Relaxed surfaces of CsGe6Te24Nb24 (P2/m)

Miller indices refer to the conventional cell with roughly a = 10.4 Å, b = 4.9 Å, c = 28.9 Å, beta = 90.1°. A slab's termination, or an adsorbate's site, needn't be the most stable one. Unless it was free, the lattice is the bulk crystal's, which may come from another functional.

A (001) slab (1 Cs, 6 Ge, 24 Nb and 24 Te atoms), relaxed in r2SCAN+rVV10 with the first 35 atoms held:
55
Lattice="4.8865 0 0 0 10.5225 0 0 0 43.5664" pbc="T T F"
Nb 2.443 2.214 12.657
Te 0 3.734 13.144
Nb 0 8.391 13.137
Te 2.443 6.957 13.904
Nb 0 1.063 14.068
Nb 2.443 9.786 14.256
Te 2.443 1.821 15.461
Te 0 9.359 15.812
Te 0 4.095 17.461
Te 2.443 7.084 17.808
Nb 2.443 4.529 19.015
Nb 0 6.328 19.198
Te 2.443 1.703 19.378
Nb 0 3.131 20.135
Te 0 9.004 20.105
Nb 2.443 7.484 20.609
Ge 1.222 5.21 21.261
Ge 3.664 5.21 21.261
Nb 2.443 2.95 21.931
Te 0 1.414 22.416
Nb 0 7.282 22.371
Te 2.443 8.723 23.19
Nb 0 4.095 23.329
Nb 2.443 5.881 23.529
Te 2.443 3.303 24.761
Te 0 6.366 25.041
Cs 0 10.411 26.419
Te 0 3.934 27.797
Te 2.443 6.997 28.077
Nb 2.443 4.418 29.309
Nb 0 6.205 29.509
Te 2.443 1.577 29.647
Te 0 8.886 30.421
Nb 0 3.018 30.467
Nb 2.443 7.35 30.907
Te 0 1.082 8.193
Te 2.443 8.572 8.524
Nb 2.443 0.622 9.734
Nb 0 9.352 9.921
Te 2.443 3.448 10.108
Nb 0 2.021 10.872
Te 0 6.682 10.867
Nb 2.443 8.198 11.339
Ge 1.222 10.466 11.997
Ge 3.665 10.466 11.997
Ge 1.222 5.089 31.577
Ge 3.664 5.089 31.577
Nb 2.443 2.818 32.233
Te 0 1.299 32.723
Nb 0 7.166 32.693
Te 2.443 8.591 33.451
Nb 0 3.976 33.647
Nb 2.443 5.767 33.829
Te 2.443 3.197 35.046
Te 0 6.232 35.372

A (101) slab (2 Cs, 12 Ge, 48 Nb and 48 Te atoms), relaxed in r2SCAN+rVV10 with the first 75 atoms held:
110
Lattice="4.8865 0 0 0 30.7337 0 0 0 37.5939" pbc="T T F"
Te 0 28.937 12.429
Nb 0 12.644 12.467
Te 2.443 14.209 12.696
Te 0 3.747 13.196
Nb 0 0.926 13.261
Nb 2.443 8.426 13.547
Te 0 24.787 13.581
Nb 2.443 23.179 13.719
Nb 2.443 29.936 13.681
Ge 1.222 20.828 13.861
Ge 3.665 20.828 13.861
Nb 2.443 11.72 14.04
Nb 2.443 18.477 14.002
Te 0 16.869 14.14
Nb 2.443 2.497 14.174
Te 0 7.175 14.525
Nb 0 9.997 14.46
Te 2.443 27.447 15.025
Te 0 12.719 15.292
Nb 0 29.012 15.254
Nb 0 22.612 15.415
Ge 1.222 0.601 15.589
Ge 3.664 0.601 15.589
Nb 0 19.276 15.625
Nb 0 2.927 15.92
Te 2.443 9.726 16.096
Te 2.443 4.545 16.167
Nb 2.443 20.998 16.217
Te 2.443 23.828 16.495
Te 2.443 18.231 16.819
Nb 2.443 29.463 17.005
Nb 2.443 2.011 17.477
Te 0 21.067 17.812
Nb 0 0.264 17.929
Te 0 28.156 17.95
Te 2.443 14.516 18.063
Te 0 2.998 18.75
Cs 0 7.282 18.797
Te 0 11.565 18.843
Te 2.443 0.048 19.531
Te 0 17.141 19.644
Nb 0 14.299 19.664
Te 0 24.23 19.782
Nb 2.443 12.552 20.116
Nb 2.443 15.834 20.588
Te 2.443 27.066 20.775
Te 2.443 21.469 21.098
Te 2.443 10.018 21.427
Nb 2.443 24.299 21.377
Te 2.443 4.837 21.498
Nb 0 11.636 21.674
Ge 1.222 13.962 22.005
Ge 3.664 13.962 22.005
Nb 0 26.021 21.968
Nb 0 22.685 22.179
Te 0 1.844 22.302
Nb 0 16.285 22.34
Te 2.443 17.85 22.569
Nb 0 4.566 23.134
Te 0 7.388 23.069
Nb 2.443 12.066 23.42
Te 0 28.428 23.454
Nb 2.443 2.843 23.554
Nb 2.443 26.82 23.592
Ge 1.222 24.469 23.733
Ge 3.665 24.469 23.733
Nb 2.443 15.361 23.913
Nb 2.443 22.118 23.875
Nb 2.443 6.138 24.047
Te 0 20.51 24.013
Nb 0 13.638 24.333
Te 0 10.816 24.398
Te 2.443 0.354 24.898
Nb 0 1.919 25.127
Te 0 16.36 25.165
Te 2.443 10.859 8.202
Te 0 7.907 8.942
Cs 0 4.022 9.662
Nb 0 10.639 9.795
Te 0 13.484 9.756
Te 0 20.558 9.902
Nb 2.443 8.902 10.258
Nb 2.443 12.187 10.713
Te 2.443 23.437 10.889
Te 2.443 17.826 11.238
Nb 2.443 20.663 11.506
Te 2.443 1.212 11.609
Te 2.443 6.368 11.578
Nb 0 8.002 11.796
Ge 1.223 10.325 12.137
Ge 3.664 10.325 12.137
Nb 0 22.375 12.084
Nb 0 19.042 12.306
Nb 0 26.256 25.288
Ge 1.222 4.245 25.463
Ge 3.664 4.245 25.463
Nb 0 22.922 25.511
Nb 0 6.576 25.797
Te 2.443 13.376 25.938
Te 2.443 8.166 26.017
Nb 2.443 24.635 26.089
Te 2.443 27.472 26.354
Te 2.443 21.861 26.703
Nb 2.443 2.367 26.882
Nb 2.443 5.653 27.351
Te 0 24.74 27.691
Te 0 1.059 27.829
Nb 0 3.907 27.8
Te 0 6.626 28.63
Te 2.443 3.684 29.396

A (10-3) slab (2 Cs, 12 Ge, 48 Nb and 48 Te atoms), relaxed in r2SCAN+rVV10 with the first 76 atoms held:
110
Lattice="4.8865 0 0 0 42.6729 0 0 0 34.9194" pbc="T T F"
Nb 0 25.303 12.577
Ge 1.222 42.236 12.577
Ge 3.664 42.236 12.577
Te 2.443 23.739 12.983
Nb 2.443 29.624 13.22
Nb 0 39.959 13.159
Te 2.443 38.342 13.528
Nb 0 10.464 13.605
Nb 2.443 8.679 13.722
Nb 2.443 1.583 13.772
Nb 2.443 26.384 14.022
Te 0 31.003 14.007
Te 0 13.268 14.126
Nb 0 28.172 14.28
Te 0 2.952 14.624
Te 2.443 5.98 14.562
Nb 2.443 41 14.594
Nb 2.443 11.818 14.795
Nb 0 0.133 14.853
Nb 0 7.48 15.077
Te 2.443 18.888 15.3
Te 0 25.58 15.418
Te 0 21.855 15.696
Ge 1.222 9.701 15.844
Ge 3.665 9.701 15.844
Te 2.443 33.519 15.819
Te 2.443 28.556 15.87
Te 0 40.22 15.993
Te 0 36.496 16.271
Te 2.443 0.515 16.388
Nb 0 11.923 16.612
Nb 0 19.27 16.836
Nb 2.443 7.585 16.894
Te 2.443 13.423 17.127
Te 0 16.451 17.065
Nb 2.443 21.076 17.095
Nb 0 33.904 17.409
Te 0 6.135 17.563
Te 0 31.073 17.682
Nb 2.443 35.692 17.667
Nb 2.443 17.82 17.917
Nb 2.443 10.724 17.967
Nb 0 8.939 18.084
Te 2.443 23.733 18.161
Nb 0 22.117 18.53
Nb 2.443 32.451 18.469
Te 2.443 38.337 18.705
Ge 1.222 19.84 19.112
Ge 3.664 19.84 19.112
Nb 0 36.773 19.112
Te 2.443 3.246 19.18
Te 0 0.186 19.397
Te 0 11.46 19.402
Cs 0 27.16 19.4
Te 2.443 8.4 19.619
Nb 0 17.546 19.687
Ge 1.222 34.479 19.687
Ge 3.664 34.479 19.687
Te 2.443 15.982 20.094
Nb 2.443 21.868 20.33
Nb 0 32.202 20.269
Te 2.443 30.586 20.639
Nb 0 2.708 20.715
Nb 2.443 0.923 20.833
Nb 2.443 36.499 20.883
Nb 2.443 18.627 21.133
Te 0 23.247 21.117
Te 0 5.511 21.236
Nb 0 20.415 21.39
Nb 2.443 33.244 21.704
Te 0 37.868 21.735
Te 2.443 40.896 21.673
Nb 2.443 4.061 21.905
Nb 0 35.049 21.963
Nb 0 42.396 22.187
Te 0 17.823 22.529
Te 2.443 26.65 8.168
Te 0 29.645 8.596
Te 2.443 41.249 8.739
Te 0 1.579 9.172
Nb 0 27.033 9.719
Te 0 24.2 9.966
Nb 2.443 28.829 9.986
Nb 0 41.643 10.292
Nb 2.443 0.763 10.553
Te 0 38.799 10.551
Nb 2.443 25.577 10.798
Te 2.443 31.493 11.063
Nb 0 29.873 11.422
Nb 2.443 40.203 11.374
Te 2.443 3.415 11.602
Nb 0 1.852 12.002
Ge 1.222 27.595 12.001
Ge 3.665 27.595 12.001
Te 2.443 10.995 12.078
Te 0 7.946 12.28
Cs 0 34.851 12.86
Ge 1.222 1.949 22.958
Ge 3.665 1.949 22.958
Te 2.443 20.812 22.956
Te 0 32.437 23.096
Te 2.443 35.432 23.514
Nb 0 4.174 23.731
Nb 2.443 42.503 23.998
Te 2.443 5.692 24.233
Te 0 41.044 24.683
Nb 2.443 2.979 25.082
Nb 0 1.175 25.19
Te 0 3.683 26.525
Te 2.443 0.654 26.713

A (10-3) slab (3 Cs, 18 Ge, 72 Nb and 72 Te atoms), relaxed in r2SCAN+rVV10 with the first 75 atoms held:
165
Lattice="4.8865 0 0 0 42.6729 0 0 0 42.0298" pbc="T T F"
Te 0 40.22 15.993
Te 0 36.496 16.271
Te 2.443 0.515 16.388
Nb 0 11.923 16.612
Nb 0 19.27 16.836
Nb 2.443 7.585 16.894
Te 2.443 13.423 17.127
Te 0 16.451 17.065
Nb 2.443 21.076 17.095
Nb 0 33.904 17.409
Te 0 6.135 17.563
Te 0 31.073 17.682
Nb 2.443 35.692 17.667
Nb 2.443 17.82 17.917
Nb 2.443 10.724 17.967
Nb 0 8.939 18.084
Te 2.443 23.733 18.161
Nb 0 22.117 18.53
Nb 2.443 32.451 18.469
Te 2.443 38.337 18.705
Ge 1.222 19.84 19.112
Ge 3.664 19.84 19.112
Nb 0 36.773 19.112
Te 2.443 3.246 19.18
Te 0 0.186 19.397
Te 0 11.46 19.402
Cs 0 27.16 19.4
Te 2.443 8.4 19.619
Nb 0 17.546 19.687
Ge 1.222 34.479 19.687
Ge 3.664 34.479 19.687
Te 2.443 15.982 20.094
Nb 2.443 21.868 20.33
Nb 0 32.202 20.269
Te 2.443 30.586 20.639
Nb 0 2.708 20.715
Nb 2.443 0.923 20.833
Nb 2.443 36.499 20.883
Nb 2.443 18.627 21.133
Te 0 23.247 21.117
Te 0 5.511 21.236
Nb 0 20.415 21.39
Nb 2.443 33.244 21.704
Te 0 37.868 21.735
Te 2.443 40.896 21.673
Nb 2.443 4.061 21.905
Nb 0 35.049 21.963
Nb 0 42.396 22.187
Te 2.443 11.132 22.411
Te 0 17.823 22.529
Te 0 14.099 22.806
Te 2.443 25.763 22.929
Ge 1.222 1.945 22.955
Ge 3.665 1.945 22.955
Te 2.443 20.8 22.981
Te 0 32.464 23.103
Te 0 28.74 23.381
Te 2.443 35.431 23.499
Nb 0 4.166 23.722
Nb 0 11.513 23.946
Nb 2.443 42.502 24.005
Te 2.443 5.666 24.237
Te 0 8.694 24.175
Nb 2.443 13.319 24.205
Nb 0 26.147 24.519
Te 0 41.051 24.673
Te 0 23.316 24.793
Nb 2.443 27.936 24.777
Nb 2.443 10.063 25.027
Nb 2.443 2.967 25.077
Nb 0 1.182 25.195
Te 2.443 15.977 25.271
Nb 0 14.36 25.641
Nb 2.443 24.695 25.579
Te 2.443 30.58 25.816
Te 2.443 26.787 8.124
Te 0 29.777 8.603
Te 2.443 41.117 8.748
Te 0 1.451 9.135
Nb 0 27.144 9.68
Te 0 24.31 9.888
Nb 2.443 28.936 9.978
Nb 0 41.531 10.291
Nb 2.443 0.661 10.526
Te 0 38.686 10.586
Nb 2.443 25.672 10.737
Te 2.443 31.581 11.105
Nb 0 29.954 11.434
Nb 2.443 40.107 11.4
Te 2.443 3.327 11.54
Nb 0 1.771 11.96
Ge 1.222 27.667 11.971
Ge 3.665 27.667 11.971
Te 2.443 11.004 12.08
Te 0 7.957 12.271
Nb 0 25.375 12.517
Ge 1.222 42.163 12.564
Ge 3.665 42.163 12.564
Cs 0 34.85 12.848
Te 2.443 23.806 12.894
Nb 2.443 29.668 13.227
Nb 0 39.887 13.167
Nb 0 10.474 13.606
Te 2.443 38.288 13.607
Nb 2.443 1.53 13.739
Nb 2.443 8.682 13.712
Nb 2.443 26.424 13.974
Te 0 31.024 14.044
Te 0 13.278 14.118
Nb 0 28.197 14.259
Te 0 2.92 14.564
Te 2.443 5.979 14.559
Nb 2.443 40.97 14.607
Nb 0 0.108 14.831
Nb 2.443 11.819 14.8
Nb 0 7.479 15.065
Te 2.443 18.889 15.281
Te 0 25.59 15.363
Te 0 21.868 15.704
Ge 1.222 9.699 15.841
Ge 3.665 9.699 15.841
Te 2.443 33.515 15.819
Te 2.443 28.561 15.862
Cs 0 19.473 25.93
Ge 1.222 12.084 26.227
Ge 3.665 12.084 26.227
Nb 0 29.006 26.225
Te 2.443 38.16 26.331
Te 0 3.698 26.522
Te 0 35.097 26.542
Te 2.443 0.639 26.721
Nb 0 9.794 26.798
Ge 1.222 26.717 26.798
Ge 3.665 26.717 26.798
Te 2.443 8.231 27.198
Nb 2.443 14.118 27.426
Nb 0 24.437 27.376
Te 2.443 22.816 27.729
Nb 0 37.617 27.861
Nb 2.443 28.729 28.003
Nb 2.443 35.833 27.978
Nb 2.443 10.882 28.249
Te 0 15.52 28.248
Te 0 40.411 28.375
Nb 0 12.676 28.51
Nb 2.443 25.477 28.813
Te 0 30.09 28.842
Te 2.443 33.133 28.803
Nb 0 27.263 29.082
Nb 2.443 38.976 29.056
Nb 0 34.627 29.335
Te 0 10.067 29.628
Te 2.443 13.07 30.061
Ge 1.222 36.857 30.102
Ge 3.665 36.857 30.102
Te 0 24.652 30.204
Te 2.443 27.658 30.632
Nb 0 39.081 30.877
Nb 2.443 34.734 31.138
Te 2.443 40.601 31.385
Te 0 33.273 31.826
Nb 2.443 37.885 32.227
Nb 0 36.078 32.333
Te 0 38.585 33.67
Te 2.443 35.557 33.854

A (10-4) slab (2 Cs, 12 Ge, 48 Nb and 48 Te atoms), relaxed in r2SCAN+rVV10 with the first 66 atoms held:
110
Lattice="4.8865 0 0 0 50.9284 0 0 0 32.7656" pbc="T T F"
Te 2.443 31.09 12.531
Nb 2.443 19.033 12.66
Nb 2.443 0.018 12.879
Nb 2.443 47.625 13.221
Ge 1.222 16.791 13.404
Ge 3.665 16.791 13.404
Cs 0 42.255 13.404
Nb 2.443 36.885 13.587
Nb 2.443 33.564 13.929
Nb 2.443 14.549 14.148
Te 2.443 25.964 14.148
Te 2.443 2.491 14.277
Nb 0 35.299 14.434
Nb 0 0.886 14.461
Nb 0 18.883 14.474
Te 0 13.019 14.608
Te 0 38.14 14.558
Ge 1.222 49.463 14.711
Ge 3.664 49.463 14.711
Te 0 28.847 14.954
Nb 0 47.127 14.969
Te 2.443 45.475 15.109
Te 2.443 20.297 15.193
Te 0 32.573 15.199
Nb 0 15.723 15.515
Te 0 6.872 15.593
Nb 2.443 17.507 15.648
Te 0 23.304 15.554
Nb 0 26.127 15.721
Te 2.443 9.933 15.806
Te 2.443 35.457 16.062
Nb 2.443 0.368 16.176
Nb 2.443 27.879 16.23
Nb 2.443 47.958 16.535
Nb 2.443 24.54 16.589
Te 2.443 40.379 16.704
Te 2.443 14.975 16.96
Nb 0 49.71 17.044
Nb 2.443 7.402 17.118
Te 0 1.604 17.211
Te 0 18.036 17.172
Nb 0 9.185 17.25
Te 2.443 4.611 17.572
Te 0 43.264 17.567
Te 2.443 30.362 17.657
Nb 0 28.71 17.797
Te 0 46.99 17.812
Ge 1.222 26.374 18.055
Ge 3.664 26.374 18.055
Te 0 11.889 18.158
Te 0 37.696 18.208
Nb 0 6.025 18.292
Nb 0 24.022 18.304
Nb 0 40.538 18.332
Te 2.443 22.417 18.489
Nb 2.443 10.359 18.618
Te 2.443 49.873 18.618
Nb 2.443 42.273 18.837
Nb 2.443 38.951 19.179
Ge 1.222 8.117 19.362
Ge 3.665 8.117 19.362
Cs 0 33.582 19.362
Nb 2.443 28.212 19.545
Nb 2.443 24.89 19.887
Nb 2.443 5.875 20.106
Te 2.443 44.746 20.235
Te 2.443 34.651 8.172
Te 0 37.557 9.012
Te 0 15.568 9.628
Te 0 31.976 9.611
Nb 0 34.813 9.759
Te 2.443 18.593 9.858
Nb 2.443 36.555 10.275
Nb 2.443 33.22 10.626
Te 2.443 49.039 10.768
Nb 2.443 16.065 11.155
Nb 0 17.865 11.297
Te 0 1.012 11.622
Te 2.443 13.261 11.615
Te 2.443 39.049 11.714
Nb 0 37.384 11.843
Ge 1.222 35.049 12.097
Ge 3.665 35.049 12.097
Te 0 20.57 12.192
Te 0 46.343 12.217
Nb 0 14.695 12.327
Nb 0 32.705 12.352
Nb 0 49.202 12.364
Nb 0 10.213 20.439
Nb 0 26.634 20.401
Nb 0 43.131 20.414
Te 0 29.493 20.548
Te 0 4.338 20.574
Ge 1.222 40.788 20.668
Ge 3.665 40.788 20.668
Nb 0 38.453 20.922
Te 0 23.896 21.144
Te 2.443 36.788 21.052
Te 2.443 11.647 21.151
Nb 0 7.043 21.468
Nb 2.443 8.843 21.611
Te 2.443 26.798 21.998
Nb 2.443 42.617 22.14
Nb 2.443 39.281 22.491
Te 2.443 6.315 22.907
Nb 0 41.023 23.006
Te 0 9.34 23.137
Te 0 43.861 23.155
Te 0 38.28 23.754
Te 2.443 41.185 24.593

A (10-2) slab (2 Cs, 12 Ge, 48 Nb and 48 Te atoms), relaxed in r2SCAN+rVV10 with the first 70 atoms held:
110
Lattice="4.8865 0 0 0 35.6329 0 0 0 34.7537" pbc="T T F"
Te 2.443 7.732 12.605
Te 2.443 25.847 12.589
Nb 2.443 3.266 12.709
Nb 0 9.305 12.811
Te 0 18.492 12.968
Nb 0 34.566 12.965
Ge 1.222 11.635 13.119
Ge 3.665 11.635 13.119
Cs 0 29.451 13.119
Te 0 4.777 13.27
Nb 0 24.337 13.274
Nb 0 13.964 13.428
Nb 2.443 20.003 13.53
Te 2.443 15.537 13.633
Te 2.443 33.056 13.65
Nb 0 2.061 14.057
Nb 2.443 0.24 14.164
Ge 1.222 22.221 14.298
Ge 3.664 22.221 14.298
Nb 2.443 9.771 14.57
Nb 2.443 13.06 14.995
Nb 2.443 24.451 15.087
Nb 0 20.089 15.319
Te 2.443 2.741 15.486
Te 0 8.483 15.515
Nb 0 11.334 15.466
Te 0 25.959 15.583
Te 0 35.388 15.69
Te 2.443 18.637 16.03
Te 0 14.068 16.255
Nb 0 23.24 16.416
Nb 2.443 21.436 16.52
Te 0 31.794 16.705
Te 2.443 28.787 16.856
Te 2.443 11.112 17.078
Te 2.443 5.975 17.676
Te 2.443 23.934 17.897
Te 0 20.927 18.049
Nb 2.443 31.284 18.234
Nb 0 29.481 18.338
Te 0 3.019 18.499
Te 2.443 34.083 18.724
Te 0 17.333 19.064
Te 0 8.604 19.239
Te 0 26.761 19.171
Nb 0 5.753 19.288
Te 2.443 14.346 19.268
Nb 0 32.632 19.435
Nb 2.443 28.269 19.666
Nb 2.443 4.028 19.759
Nb 2.443 7.317 20.184
Ge 1.222 30.499 20.456
Ge 3.664 30.499 20.456
Nb 2.443 16.848 20.59
Nb 0 15.027 20.697
Te 2.443 1.55 21.121
Te 2.443 19.665 21.104
Nb 2.443 32.717 21.224
Nb 0 3.123 21.326
Te 0 12.31 21.483
Nb 0 28.384 21.48
Ge 1.222 5.453 21.634
Ge 3.665 5.453 21.634
Cs 0 23.269 21.634
Nb 0 18.155 21.789
Te 0 34.229 21.786
Nb 0 7.783 21.943
Nb 2.443 13.822 22.045
Te 2.443 9.355 22.148
Te 2.443 26.874 22.165
Te 0 2.339 8.202
Te 2.443 34.945 8.376
Te 2.443 12.157 9.172
Nb 2.443 1.817 9.716
Nb 0 0.006 9.819
Te 0 9.21 9.976
Te 2.443 4.625 10.215
Te 0 23.55 10.546
Te 0 32.899 10.641
Te 0 14.794 10.714
Te 2.443 20.521 10.736
Nb 0 11.945 10.774
Nb 0 3.175 10.919
Nb 2.443 10.211 11.238
Nb 2.443 34.449 11.169
Nb 2.443 13.502 11.673
Ge 1.222 1.047 11.937
Ge 3.665 1.047 11.937
Nb 2.443 23.024 12.073
Nb 0 21.218 12.173
Nb 0 31.502 22.58
Nb 2.443 29.696 22.681
Ge 1.222 16.04 22.816
Ge 3.665 16.04 22.816
Nb 2.443 3.586 23.081
Nb 2.443 6.877 23.516
Nb 2.443 18.271 23.585
Nb 0 13.913 23.834
Te 0 2.294 24.04
Nb 0 5.143 23.979
Te 2.443 32.199 24.018
Te 0 19.821 24.113
Te 0 29.171 24.207
Te 2.443 12.463 24.539
Te 0 7.877 24.778
Nb 0 17.082 24.935
Nb 2.443 15.27 25.037
Te 2.443 4.931 25.581
Te 2.443 17.775 26.378
Te 0 14.749 26.551

A (10-1) slab (2 Cs, 12 Ge, 48 Nb and 48 Te atoms), relaxed in r2SCAN+rVV10 with the first 73 atoms held:
110
Lattice="4.8865 0 0 0 30.6574 0 0 0 37.816" pbc="T T F"
Nb 2.443 8.079 12.553
Te 2.443 27.484 12.785
Te 2.443 2.433 13.108
Te 2.443 13.86 13.369
Nb 2.443 30.266 13.415
Nb 0 12.292 13.609
Nb 0 18.701 13.725
Nb 0 22.033 13.903
Ge 1.222 9.969 13.959
Ge 3.665 9.969 13.959
Nb 0 28.562 14.016
Nb 0 1.236 14.194
Nb 0 7.645 14.31
Te 2.443 6.077 14.55
Nb 2.443 20.329 14.504
Te 2.443 17.504 14.811
Te 2.443 23.111 15.133
Nb 2.443 11.858 15.365
Te 0 26.181 15.571
Nb 2.443 27.767 15.629
Ge 1.222 30.129 15.768
Ge 3.664 30.129 15.768
Nb 2.443 1.815 15.889
Nb 2.443 8.581 15.871
Te 0 3.423 16.009
Te 0 20.264 16.114
Nb 0 10.332 16.297
Te 0 13.177 16.295
Te 0 7.606 17.136
Nb 0 28.381 17.339
Nb 0 1.032 17.52
Te 2.443 10.566 17.907
Te 0 17.094 18.087
Nb 2.443 29.969 18.128
Te 2.443 27.12 18.416
Te 2.443 2.082 18.703
Cs 0 23.511 18.908
Te 2.443 14.282 19.113
Te 2.443 19.901 19.4
Nb 2.443 17.052 19.688
Te 0 29.927 19.729
Te 2.443 5.797 19.909
Nb 0 15.332 20.296
Nb 0 18.64 20.477
Te 0 8.757 20.68
Te 0 3.187 21.521
Nb 0 6.032 21.519
Te 0 26.757 21.702
Te 0 12.94 21.807
Nb 2.443 7.783 21.945
Nb 2.443 14.549 21.927
Ge 1.222 16.892 22.048
Ge 3.664 16.892 22.048
Nb 2.443 19.254 22.187
Te 0 20.841 22.245
Nb 2.443 4.505 22.451
Te 2.443 23.91 22.683
Te 2.443 29.517 23.005
Te 2.443 10.287 23.266
Nb 2.443 26.692 23.312
Nb 0 8.719 23.506
Nb 0 15.128 23.622
Nb 0 18.459 23.8
Ge 1.222 6.395 23.857
Ge 3.665 6.395 23.857
Nb 0 24.988 23.913
Nb 0 28.32 24.091
Nb 0 4.071 24.207
Te 2.443 2.503 24.447
Nb 2.443 16.755 24.401
Te 2.443 13.93 24.708
Te 2.443 19.537 25.031
Nb 2.443 8.285 25.263
Te 0 20.749 8.185
Te 2.443 17.885 9.183
Te 2.443 23.529 9.526
Nb 2.443 20.656 9.798
Cs 0 26.864 9.847
Te 2.443 9.372 10.026
Nb 0 18.942 10.379
Nb 0 22.233 10.603
Te 0 12.333 10.771
Te 0 6.765 11.613
Nb 0 9.614 11.623
Te 0 30.346 11.782
Te 0 16.54 11.892
Nb 2.443 18.133 12.012
Nb 2.443 11.359 12.053
Ge 1.221 20.469 12.157
Ge 3.665 20.469 12.157
Nb 2.443 22.829 12.299
Te 0 24.403 12.428
Te 0 22.624 25.474
Nb 2.443 24.202 25.523
Ge 1.221 26.56 25.667
Ge 3.665 26.56 25.667
Nb 2.443 5.004 25.763
Nb 2.443 28.908 25.794
Te 0 30.506 25.889
Te 0 16.674 26.005
Nb 0 6.749 26.194
Te 0 9.597 26.202
Te 0 4.03 27.044
Nb 0 24.817 27.246
Nb 0 28.125 27.428
Te 2.443 6.992 27.789
Nb 2.443 26.431 28.022
Te 2.443 23.602 28.295
Te 2.443 29.21 28.613
Te 0 26.342 29.636

A (110) slab (3 Cs, 18 Ge, 72 Nb and 72 Te atoms), relaxed in r2SCAN+rVV10 with the first 79 atoms held:
165
Lattice="11.6018 0 0 -0.101 28.8355 0 0 0 30.6711" pbc="T T F"
Nb 3.671 3.078 12.454
Te 3.67 8.946 12.463
Nb 3.681 21.603 12.488
Te 3.716 27.446 12.514
Te 3.997 13.263 12.622
Te 10.046 3.216 12.721
Te 10.166 17.866 12.8
Te 10.059 21.782 12.757
Nb 4.545 6.272 12.865
Nb 4.546 24.775 12.895
Nb 10.522 15.061 12.961
Ge 2.145 5.146 13.096
Ge 7.95 14.405 13.112
Ge 2.152 23.665 13.129
Nb 11.17 5.797 13.247
Nb 5.552 15.54 13.348
Nb 11.19 24.334 13.286
Te 11.532 8.598 13.42
Te -0.091 27.165 13.44
Te 0.046 12.502 13.479
Te 6.102 3.989 13.584
Te 6.108 22.508 13.617
Nb 6.42 12.337 13.746
Te 6.43 18.215 13.76
Nb 1.021 2.876 13.917
Nb 1.02 21.417 13.946
Cs 7.385 28.821 14.22
Nb 2.248 7.389 14.494
Nb 2.247 25.931 14.524
Te 8.44 10.591 14.68
Nb 8.45 16.469 14.695
Te 8.762 6.299 14.823
Te 8.768 24.817 14.856
Te 3.36 1.642 15.001
Te 3.222 16.305 14.961
Te 3.338 20.209 15.021
Nb 9.318 13.266 15.093
Nb 3.68 4.472 15.154
Nb 3.7 23.009 15.194
Ge 1.116 5.142 15.311
Ge 6.92 14.402 15.328
Ge 1.124 23.661 15.345
Nb 10.324 4.032 15.545
Nb 4.348 13.745 15.479
Te 4.704 10.941 15.64
Nb 10.325 22.535 15.575
Te 4.811 7.024 15.684
Te 4.824 25.59 15.72
Te 10.873 15.544 15.818
Te 11.154 1.361 15.926
Nb 11.189 7.204 15.952
Te 11.2 19.861 15.977
Nb 11.199 25.728 15.987
Nb 5.789 16.655 16.153
Nb 7.023 12.144 16.719
Nb 1.613 3.071 16.886
Te 1.612 8.939 16.895
Nb 1.623 21.595 16.92
Te 1.658 27.438 16.946
Te 1.939 13.256 17.054
Te 7.988 3.209 17.152
Te 8.108 17.858 17.232
Te 8.001 21.775 17.189
Nb 2.487 6.265 17.297
Nb 2.488 24.768 17.327
Nb 8.464 15.054 17.393
Ge 0.087 5.138 17.528
Ge 5.891 14.398 17.544
Ge 0.094 23.657 17.561
Nb 9.112 5.79 17.679
Nb 9.132 24.327 17.718
Nb 3.494 15.533 17.78
Te 9.474 8.591 17.851
Te 9.589 12.494 17.911
Te 9.452 27.157 17.872
Te 4.044 3.982 18.016
Te 4.05 22.5 18.049
Nb 4.362 12.33 18.177
Te 4.372 18.208 18.192
Te 0.707 3.245 8.18
Te 6.087 13.315 8.242
Te 0.764 21.826 8.155
Ge 10.071 14.421 8.624
Te 2.184 8.408 8.696
Te 2.139 27.017 8.818
Nb 1.422 5.792 9.048
Nb 7.662 15.519 9.009
Nb 1.449 24.328 9.085
Nb 8.496 12.42 9.371
Te 8.506 18.178 9.366
Nb 2.941 2.761 9.748
Nb 2.918 21.29 9.78
Cs 10.184 28.68 9.872
Te 5.455 20.353 10.249
Te 5.461 1.731 10.289
Nb 4.216 7.442 10.282
Te 10.49 10.651 10.274
Nb 10.467 16.426 10.322
Nb 4.215 25.957 10.316
Te 10.711 6.282 10.444
Ge 3.332 5.113 10.545
Te 5.327 16.303 10.504
Te 10.708 24.796 10.469
Ge 3.341 23.63 10.589
Nb 11.304 13.3 10.721
Te 6.853 6.914 10.91
Ge 8.981 14.41 10.931
Nb 5.693 4.421 10.959
Nb 6.428 13.748 11.034
Nb 5.716 22.977 11
Te 6.869 25.51 11
Nb 0.836 4.027 11.136
Te 6.788 10.949 11.149
Nb 0.837 22.554 11.169
Te 1.27 15.532 11.427
Nb 1.663 7.132 11.499
Nb 1.676 25.66 11.539
Te 1.605 1.268 11.626
Te 1.602 19.768 11.639
Nb 7.868 16.664 11.699
Nb 9.093 12.147 12.264
Nb 10.529 2.886 18.362
Nb 10.547 21.405 18.397
Cs 4.891 28.727 18.589
Nb 0.17 7.386 18.944
Te 6.439 10.495 19.021
Nb 0.171 25.909 18.98
Nb 6.384 16.393 19.136
Te 6.749 6.314 19.184
Te 6.78 24.823 19.271
Te 1.217 1.649 19.46
Nb 7.223 13.269 19.488
Te 1.239 20.188 19.51
Nb 1.586 4.459 19.601
Nb 1.612 22.987 19.638
Ge 10.648 5.141 19.708
Nb 2.348 13.695 19.673
Te 1.192 16.19 19.747
Ge 10.665 23.649 19.744
Nb 8.296 4.106 19.92
Nb 8.335 22.563 19.956
Te 2.704 7.004 20.148
Ge 4.722 14.367 20.072
Te 8.934 15.529 20.192
Te 2.721 25.535 20.187
Te 9.043 1.441 20.339
Nb 9.164 7.157 20.325
Te 2.604 11.066 20.415
Nb 3.836 16.693 20.368
Te 9.139 19.913 20.38
Nb 9.209 25.679 20.373
Nb 5.133 12.023 20.886
Nb 11.106 3.136 21.253
Te 11.138 8.897 21.277
Nb 11.143 21.657 21.302
Te 11.208 27.364 21.366
Nb 0.356 6.235 21.636
Nb 6.622 15.034 21.589
Nb 0.39 24.698 21.69
Ge 9.547 5.152 22.026
Te 5.868 17.653 21.954
Ge 9.57 23.656 22.066
Te 1.91 4.013 22.395
Te 1.974 22.504 22.423
Te 7.292 12.527 22.514
